Relaxed surfaces of CaCd3S4 (Pm-3m)

Miller indices refer to the conventional cell with roughly a = 5.5 Å. A slab's termination, or an adsorbate's site, needn't be the most stable one. Unless it was free, the lattice is the bulk crystal's, which may come from another functional.

A (100) slab (6 Ca, 18 Cd and 24 S atoms), relaxed in r2SCAN with the first 16 atoms held:
48
Lattice="7.8036 0 0 0 7.8036 0 0 0 28.8149" pbc="T T F"
Ca 0 0 13.028
Cd 3.902 0 13.028
S 1.951 1.951 13.028
S 5.853 1.951 13.028
Cd 0 3.902 13.028
Ca 3.902 3.902 13.028
S 1.951 5.853 13.028
S 5.853 5.853 13.028
S 0 0 15.787
S 3.902 0 15.787
Cd 1.951 1.951 15.787
Cd 5.853 1.951 15.787
S 0 3.902 15.787
S 3.902 3.902 15.787
Cd 1.951 5.853 15.787
Cd 5.853 5.853 15.787
Ca 7.803 0 7.503
S 5.652 1.75 7.453
S 1.752 2.149 7.454
Ca 3.903 3.902 7.503
S 6.054 5.651 7.453
S 2.15 6.051 7.454
Cd 3.897 0.003 7.706
Cd 0.005 3.905 7.706
S 0 0 10.232
Cd 5.841 1.94 10.234
Cd 1.94 1.962 10.236
S 3.902 3.902 10.232
Cd 5.864 5.841 10.234
Cd 1.962 5.864 10.236
S 3.902 -0.001 10.357
S 0 3.901 10.357
S 1.953 1.939 18.508
S 5.84 1.943 18.502
S 1.949 5.84 18.508
S 5.866 5.845 18.502
Ca 0.027 0.006 18.589
Cd 3.935 0.006 18.556
Ca 3.875 3.908 18.589
Cd 7.771 3.908 18.556
Cd 1.626 2.12 21.19
Cd 5.494 2.187 21.171
Cd 2.276 6.021 21.19
Cd 6.211 6.089 21.171
S 7.384 3.835 21.312
S 4.322 7.737 21.312
S 3.445 3.8 21.533
S 0.457 7.702 21.533

A (211) slab (5 Ca, 15 Cd and 20 S atoms), relaxed in r2SCAN:
40
Lattice="7.8036 0 0 0 9.5574 0 0 0 26.2835" pbc="T T F"
S 2.027 4.338 7.095
Cd 5.807 9.217 7.847
Cd 1.898 6.515 8.183
S 4.051 7.687 8.616
Ca 0.117 3.197 8.662
S 7.746 7.956 8.705
Cd 3.525 3.339 8.788
S 5.56 1.849 8.912
Cd 5.864 6.371 9.946
S 1.819 1.601 9.955
Ca 3.913 0.018 10.803
S 7.703 4.757 10.801
S 4.02 4.698 10.927
Cd 0.212 9.359 10.974
Cd 1.994 3.163 12.044
Cd 5.899 3.242 12.047
S 5.925 8.03 11.985
S 2.078 8.031 12.185
S 4.077 1.593 13.142
S 7.719 1.593 13.142
Ca 0.089 6.372 13.142
Cd 3.906 6.372 13.142
S 2.078 4.712 14.099
Cd 1.994 0.023 14.24
Cd 5.899 9.501 14.237
S 5.925 4.713 14.299
Cd 0.212 3.384 15.31
S 4.02 8.045 15.356
Ca 3.913 3.168 15.48
S 7.703 7.987 15.483
S 1.819 1.585 16.328
Cd 5.864 6.372 16.338
S 5.56 1.337 17.371
Cd 3.525 9.404 17.496
S 7.746 4.787 17.579
Ca 0.117 9.546 17.621
S 4.051 5.056 17.668
Cd 1.898 6.228 18.101
Cd 5.807 3.526 18.437
S 2.027 8.406 19.189

A (310) slab (6 Ca, 18 Cd and 24 S atoms), relaxed in r2SCAN with the first 20 atoms held:
48
Lattice="5.518 0 0 0 17.4493 0 0 0 27.2345" pbc="T T F"
S 0 4.362 11.872
Cd 2.759 4.362 11.872
S 0 13.087 11.872
Cd 2.759 13.087 11.872
Ca 0 1.745 12.745
S 2.759 1.745 12.745
Cd 0 10.47 12.745
S 2.759 10.47 12.745
S 0 7.852 13.617
Cd 2.759 7.852 13.617
S 0 16.577 13.617
Cd 2.759 16.577 13.617
Cd 0 5.235 14.49
S 2.759 5.235 14.49
Ca 0 13.959 14.49
S 2.759 13.959 14.49
S 0 2.617 15.362
Cd 2.759 2.617 15.362
S 0 11.342 15.362
Cd 2.759 11.342 15.362
S 2.759 17.317 7.609
Ca 0 17.265 7.672
S 0 14.692 8.31
Cd 2.759 14.819 8.548
S 2.759 12.186 9.247
Ca 0 12.153 9.303
S 0 0.768 10.147
S 0 9.555 10.122
Cd 2.759 0.63 10.16
Cd 2.759 9.629 10.294
Cd 0 15.656 10.917
S 2.759 6.947 10.989
Ca 0 6.968 11.049
S 2.759 15.627 11.105
Cd 0 0.005 16.069
S 2.759 8.78 16.11
S 2.759 0.03 16.178
Ca 0 8.741 16.259
Cd 2.759 14.852 16.967
Cd 2.759 6.322 17.103
S 0 6.035 17.154
S 0 14.939 17.243
Cd 0 12.338 17.811
S 2.759 12.273 17.907
Cd 2.759 9.722 18.702
S 0 9.885 18.93
Cd 0 7.354 19.342
S 2.759 7.253 19.552

A (210) slab (5 Ca, 15 Cd and 20 S atoms), relaxed in r2SCAN with the first 16 atoms held:
40
Lattice="5.518 0 0 0 12.3385 0 0 0 28.5924" pbc="T T F"
Ca 0 2.468 12.445
S 2.759 2.468 12.445
S 0 8.637 12.445
Cd 2.759 8.637 12.445
S 0 0 13.679
Cd 2.759 0 13.679
Cd 0 6.169 13.679
S 2.759 6.169 13.679
S 0 3.702 14.913
Cd 2.759 3.702 14.913
Ca 0 9.871 14.913
S 2.759 9.871 14.913
Cd 0 1.234 16.147
S 2.759 1.234 16.147
S 0 7.403 16.147
Cd 2.759 7.403 16.147
S 2.759 12.25 7.62
Ca 0 12.208 7.699
S 0 9.752 8.69
Cd 2.759 9.911 8.902
Cd 2.759 1.008 10.042
S 0 1.152 10.017
Ca 0 7.379 10.025
S 2.759 7.398 9.954
Cd 0 11.058 11.159
S 0 4.959 11.25
S 2.759 11.049 11.325
Cd 2.759 5.048 11.355
S 2.759 4.965 17.252
Cd 2.759 11.029 17.265
Ca 0 4.953 17.404
S 0 11.126 17.505
S 2.759 8.642 18.55
Cd 0 8.685 18.454
Cd 2.759 2.664 18.58
S 0 2.397 18.66
Cd 2.759 6.233 19.697
S 0 6.435 19.908
Cd 0 3.985 20.656
S 2.759 3.912 20.881
